Relaxed structures from a DFT study of CH2C adsorbed on Ir(111) precovered with 3.9 O per nm²

They can include metastable forms and reference structures, such as a clean host or a free molecule. Learned potentials proposed many of the starting structures, and made any amorphous part.

A slab (C2H2Ir96O4), relaxed in rev-vdW-DF2 with the first 64 atoms held:
104
Lattice="10.9144 0 0 -5.4572 9.4522 0 0 0 27.5" pbc="T T F"
Ir 1.364 0.788 6
Ir 4.093 0.788 6
Ir 6.822 0.788 6
Ir 9.55 0.788 6
Ir 0 3.151 6
Ir 2.729 3.151 6
Ir 5.457 3.151 6
Ir 8.186 3.151 6
Ir -1.364 5.514 6
Ir 1.364 5.514 6
Ir 4.093 5.514 6
Ir 6.822 5.514 6
Ir -2.729 7.877 6
Ir 0 7.877 6
Ir 2.729 7.877 6
Ir 5.457 7.877 6
Ir 0 0 8.228
Ir 2.729 0 8.228
Ir 5.457 0 8.228
Ir 8.186 0 8.228
Ir -1.364 2.363 8.228
Ir 1.364 2.363 8.228
Ir 4.093 2.363 8.228
Ir 6.822 2.363 8.228
Ir -2.729 4.726 8.228
Ir 0 4.726 8.228
Ir 2.729 4.726 8.228
Ir 5.457 4.726 8.228
Ir -4.093 7.089 8.228
Ir -1.364 7.089 8.228
Ir 1.364 7.089 8.228
Ir 4.093 7.089 8.228
Ir 0 1.575 10.456
Ir 2.729 1.575 10.456
Ir 5.457 1.575 10.456
Ir 8.186 1.575 10.456
Ir -1.364 3.938 10.456
Ir 1.364 3.938 10.456
Ir 4.093 3.938 10.456
Ir 6.822 3.938 10.456
Ir -2.729 6.301 10.456
Ir 0 6.301 10.456
Ir 2.729 6.301 10.456
Ir 5.457 6.301 10.456
Ir -4.093 8.665 10.456
Ir -1.364 8.665 10.456
Ir 1.364 8.665 10.456
Ir 4.093 8.665 10.456
Ir 1.364 0.788 12.684
Ir 4.093 0.788 12.684
Ir 6.822 0.788 12.684
Ir 9.55 0.788 12.684
Ir 0 3.151 12.684
Ir 2.729 3.151 12.684
Ir 5.457 3.151 12.684
Ir 8.186 3.151 12.684
Ir -1.364 5.514 12.684
Ir 1.364 5.514 12.684
Ir 4.093 5.514 12.684
Ir 6.822 5.514 12.684
Ir -2.729 7.877 12.684
Ir 0 7.877 12.684
Ir 2.729 7.877 12.684
Ir 5.457 7.877 12.684
Ir 2.734 -0.001 14.884
Ir 1.344 2.364 14.909
Ir 4.107 2.368 14.917
Ir 6.834 2.352 14.908
Ir 9.539 2.359 14.93
Ir -2.716 4.734 14.927
Ir 0.007 4.727 14.879
Ir 2.725 4.726 14.878
Ir 5.46 4.721 14.887
Ir -1.351 7.074 14.888
Ir 1.386 7.084 14.921
Ir 4.09 7.107 14.908
Ir 6.814 7.075 14.902
Ir -5.439 9.443 14.898
Ir -0.012 9.435 14.914
Ir 2.725 9.449 14.879
Ir 0.058 1.541 17.113
Ir 2.739 1.623 17.071
Ir 5.416 1.584 17.136
Ir 4.112 3.901 17.149
Ir 6.84 3.954 17.076
Ir -2.754 6.292 17.121
Ir 2.751 6.348 17.13
Ir 5.45 6.292 17.117
Ir -4.069 8.646 17.123
Ir -1.378 8.649 17.122
Ir 1.34 8.609 17.142
Ir 4.132 8.665 17.132
Ir 8.18 1.606 17.208
Ir -1.404 3.939 17.15
Ir 1.395 3.895 17.152
Ir 0.041 6.322 17.153
O 6.751 0.741 18.434
C 0.089 4.752 18.393
O 4.102 5.498 18.44
O 9.63 0.766 18.454
O -2.727 7.865 18.461
C -0.85 4.215 19.303
H -0.64 3.263 19.8
H -1.534 4.89 19.826

A slab (C2H2Ir96O4), relaxed in rev-vdW-DF2 with the first 64 atoms held:
104
Lattice="10.9144 0 0 -5.4572 9.4522 0 0 0 27.5" pbc="T T F"
Ir 1.364 0.788 6
Ir 4.093 0.788 6
Ir 6.822 0.788 6
Ir 9.55 0.788 6
Ir 0 3.151 6
Ir 2.729 3.151 6
Ir 5.457 3.151 6
Ir 8.186 3.151 6
Ir -1.364 5.514 6
Ir 1.364 5.514 6
Ir 4.093 5.514 6
Ir 6.822 5.514 6
Ir -2.729 7.877 6
Ir 0 7.877 6
Ir 2.729 7.877 6
Ir 5.457 7.877 6
Ir 0 0 8.228
Ir 2.729 0 8.228
Ir 5.457 0 8.228
Ir 8.186 0 8.228
Ir -1.364 2.363 8.228
Ir 1.364 2.363 8.228
Ir 4.093 2.363 8.228
Ir 6.822 2.363 8.228
Ir -2.729 4.726 8.228
Ir 0 4.726 8.228
Ir 2.729 4.726 8.228
Ir 5.457 4.726 8.228
Ir -4.093 7.089 8.228
Ir -1.364 7.089 8.228
Ir 1.364 7.089 8.228
Ir 4.093 7.089 8.228
Ir 0 1.575 10.456
Ir 2.729 1.575 10.456
Ir 5.457 1.575 10.456
Ir 8.186 1.575 10.456
Ir -1.364 3.938 10.456
Ir 1.364 3.938 10.456
Ir 4.093 3.938 10.456
Ir 6.822 3.938 10.456
Ir -2.729 6.301 10.456
Ir 0 6.301 10.456
Ir 2.729 6.301 10.456
Ir 5.457 6.301 10.456
Ir -4.093 8.665 10.456
Ir -1.364 8.665 10.456
Ir 1.364 8.665 10.456
Ir 4.093 8.665 10.456
Ir 1.364 0.788 12.684
Ir 4.093 0.788 12.684
Ir 6.822 0.788 12.684
Ir 9.55 0.788 12.684
Ir 0 3.151 12.684
Ir 2.729 3.151 12.684
Ir 5.457 3.151 12.684
Ir 8.186 3.151 12.684
Ir -1.364 5.514 12.684
Ir 1.364 5.514 12.684
Ir 4.093 5.514 12.684
Ir 6.822 5.514 12.684
Ir -2.729 7.877 12.684
Ir 0 7.877 12.684
Ir 2.729 7.877 12.684
Ir 5.457 7.877 12.684
Ir 2.735 0 14.884
Ir 8.183 0.001 14.882
Ir 1.358 2.374 14.886
Ir 4.112 2.368 14.943
Ir 6.825 2.365 14.876
Ir 9.536 2.361 14.926
Ir -2.727 4.724 14.943
Ir 0.002 4.724 14.878
Ir 2.738 4.714 14.903
Ir 5.466 4.722 14.878
Ir -1.357 7.071 14.888
Ir 1.383 7.081 14.918
Ir 4.089 7.086 14.877
Ir 6.814 7.074 14.905
Ir -5.442 9.446 14.897
Ir -0.009 9.451 14.934
Ir 0.007 1.53 17.063
Ir 8.225 1.542 17.14
Ir 2.687 1.589 17.076
Ir -1.42 3.898 17.148
Ir -2.772 6.287 17.116
Ir 0.026 6.319 17.147
Ir 2.741 6.348 17.121
Ir 5.439 6.321 17.125
Ir -1.383 8.644 17.12
Ir 1.375 8.605 17.12
Ir -4.118 8.668 17.143
Ir 4.135 8.676 17.068
Ir 5.407 1.51 17.218
Ir 1.376 3.884 17.155
Ir 4.037 3.923 17.223
Ir 6.851 3.964 17.151
O 6.886 0.72 18.439
O 5.526 3.17 18.43
C 0.061 4.746 18.384
O -2.748 7.872 18.445
O 4.079 5.59 18.46
C -0.873 4.215 19.302
H -0.645 3.279 19.82
H -1.571 4.887 19.81

A slab (C2H2Ir96O4), relaxed in rev-vdW-DF2 with the first 64 atoms held:
104
Lattice="10.9144 0 0 -5.4572 9.4522 0 0 0 27.5" pbc="T T F"
Ir 1.364 0.788 6
Ir 4.093 0.788 6
Ir 6.822 0.788 6
Ir 9.55 0.788 6
Ir 0 3.151 6
Ir 2.729 3.151 6
Ir 5.457 3.151 6
Ir 8.186 3.151 6
Ir -1.364 5.514 6
Ir 1.364 5.514 6
Ir 4.093 5.514 6
Ir 6.822 5.514 6
Ir -2.729 7.877 6
Ir 0 7.877 6
Ir 2.729 7.877 6
Ir 5.457 7.877 6
Ir 0 0 8.228
Ir 2.729 0 8.228
Ir 5.457 0 8.228
Ir 8.186 0 8.228
Ir -1.364 2.363 8.228
Ir 1.364 2.363 8.228
Ir 4.093 2.363 8.228
Ir 6.822 2.363 8.228
Ir -2.729 4.726 8.228
Ir 0 4.726 8.228
Ir 2.729 4.726 8.228
Ir 5.457 4.726 8.228
Ir -4.093 7.089 8.228
Ir -1.364 7.089 8.228
Ir 1.364 7.089 8.228
Ir 4.093 7.089 8.228
Ir 0 1.575 10.456
Ir 2.729 1.575 10.456
Ir 5.457 1.575 10.456
Ir 8.186 1.575 10.456
Ir -1.364 3.938 10.456
Ir 1.364 3.938 10.456
Ir 4.093 3.938 10.456
Ir 6.822 3.938 10.456
Ir -2.729 6.301 10.456
Ir 0 6.301 10.456
Ir 2.729 6.301 10.456
Ir 5.457 6.301 10.456
Ir -4.093 8.665 10.456
Ir -1.364 8.665 10.456
Ir 1.364 8.665 10.456
Ir 4.093 8.665 10.456
Ir 1.364 0.788 12.684
Ir 4.093 0.788 12.684
Ir 6.822 0.788 12.684
Ir 9.55 0.788 12.684
Ir 0 3.151 12.684
Ir 2.729 3.151 12.684
Ir 5.457 3.151 12.684
Ir 8.186 3.151 12.684
Ir -1.364 5.514 12.684
Ir 1.364 5.514 12.684
Ir 4.093 5.514 12.684
Ir 6.822 5.514 12.684
Ir -2.729 7.877 12.684
Ir 0 7.877 12.684
Ir 2.729 7.877 12.684
Ir 5.457 7.877 12.684
Ir 0 0.006 14.88
Ir 2.735 0.003 14.886
Ir 8.181 0.005 14.886
Ir -1.362 2.358 14.936
Ir 1.361 2.375 14.887
Ir 4.095 2.36 14.926
Ir 6.822 2.379 14.917
Ir -2.719 4.715 14.895
Ir 0.006 4.723 14.877
Ir 2.724 4.723 14.882
Ir 5.456 4.72 14.883
Ir -1.37 7.065 14.919
Ir 1.382 7.082 14.92
Ir 4.104 7.076 14.915
Ir 6.816 7.093 14.927
Ir 0.002 9.45 14.88
Ir -0.016 1.55 17.128
Ir 2.766 1.591 17.148
Ir 5.427 1.596 17.145
Ir 8.211 1.574 17.135
Ir -1.383 3.897 17.146
Ir 1.378 3.936 17.144
Ir 6.83 3.945 17.124
Ir -2.718 6.331 17.11
Ir 2.738 6.337 17.126
Ir -1.355 8.631 17.069
Ir 1.38 8.625 17.142
Ir -4.08 8.684 17.117
Ir 4.101 8.673 17.077
Ir 4.058 3.874 17.156
Ir 0.009 6.361 17.156
Ir 5.479 6.369 17.22
O 1.384 0.797 18.441
O 6.817 0.78 18.417
C 0.066 4.776 18.389
O 4.054 5.469 18.422
O 6.899 5.493 18.459
C -0.867 4.227 19.299
H -0.625 3.29 19.81
H -1.582 4.881 19.806

A slab (C2H2Ir96O4), relaxed in rev-vdW-DF2 with the first 64 atoms held:
104
Lattice="10.9144 0 0 -5.4572 9.4522 0 0 0 27.5" pbc="T T F"
Ir 1.364 0.788 6
Ir 4.093 0.788 6
Ir 6.822 0.788 6
Ir 9.55 0.788 6
Ir 0 3.151 6
Ir 2.729 3.151 6
Ir 5.457 3.151 6
Ir 8.186 3.151 6
Ir -1.364 5.514 6
Ir 1.364 5.514 6
Ir 4.093 5.514 6
Ir 6.822 5.514 6
Ir -2.729 7.877 6
Ir 0 7.877 6
Ir 2.729 7.877 6
Ir 5.457 7.877 6
Ir 0 0 8.228
Ir 2.729 0 8.228
Ir 5.457 0 8.228
Ir 8.186 0 8.228
Ir -1.364 2.363 8.228
Ir 1.364 2.363 8.228
Ir 4.093 2.363 8.228
Ir 6.822 2.363 8.228
Ir -2.729 4.726 8.228
Ir 0 4.726 8.228
Ir 2.729 4.726 8.228
Ir 5.457 4.726 8.228
Ir -4.093 7.089 8.228
Ir -1.364 7.089 8.228
Ir 1.364 7.089 8.228
Ir 4.093 7.089 8.228
Ir 0 1.575 10.456
Ir 2.729 1.575 10.456
Ir 5.457 1.575 10.456
Ir 8.186 1.575 10.456
Ir -1.364 3.938 10.456
Ir 1.364 3.938 10.456
Ir 4.093 3.938 10.456
Ir 6.822 3.938 10.456
Ir -2.729 6.301 10.456
Ir 0 6.301 10.456
Ir 2.729 6.301 10.456
Ir 5.457 6.301 10.456
Ir -4.093 8.665 10.456
Ir -1.364 8.665 10.456
Ir 1.364 8.665 10.456
Ir 4.093 8.665 10.456
Ir 1.364 0.788 12.684
Ir 4.093 0.788 12.684
Ir 6.822 0.788 12.684
Ir 9.55 0.788 12.684
Ir 0 3.151 12.684
Ir 2.729 3.151 12.684
Ir 5.457 3.151 12.684
Ir 8.186 3.151 12.684
Ir -1.364 5.514 12.684
Ir 1.364 5.514 12.684
Ir 4.093 5.514 12.684
Ir 6.822 5.514 12.684
Ir -2.729 7.877 12.684
Ir 0 7.877 12.684
Ir 2.729 7.877 12.684
Ir 5.457 7.877 12.684
Ir 8.184 0 14.857
Ir 1.355 2.371 14.878
Ir 4.101 2.371 14.909
Ir 6.83 2.354 14.89
Ir 9.541 2.364 14.925
Ir -2.727 4.723 14.942
Ir 0.001 4.728 14.88
Ir 2.74 4.717 14.898
Ir 5.465 4.721 14.884
Ir -1.357 7.072 14.886
Ir 1.388 7.077 14.927
Ir 4.092 7.098 14.887
Ir 6.816 7.071 14.905
Ir -2.724 9.448 14.888
Ir 0.002 9.444 14.938
Ir 5.466 9.434 14.909
Ir 0.043 1.54 17.057
Ir 5.417 1.534 17.125
Ir 2.69 1.591 17.073
Ir 8.209 1.555 17.128
Ir 6.851 3.929 17.147
Ir -2.772 6.285 17.118
Ir 2.753 6.294 17.101
Ir 5.444 6.313 17.128
Ir 1.323 8.634 17.138
Ir -4.119 8.661 17.139
Ir -1.35 8.669 17.137
Ir 4.121 8.682 17.14
Ir -1.419 3.902 17.155
Ir 1.372 3.883 17.161
Ir 4.046 3.912 17.227
Ir 0.022 6.316 17.154
O 5.523 3.096 18.438
C 0.065 4.746 18.392
O -2.73 7.88 18.434
O 2.704 9.422 18.427
O 4.094 5.581 18.471
C -0.875 4.217 19.307
H -0.653 3.28 19.825
H -1.572 4.891 19.814
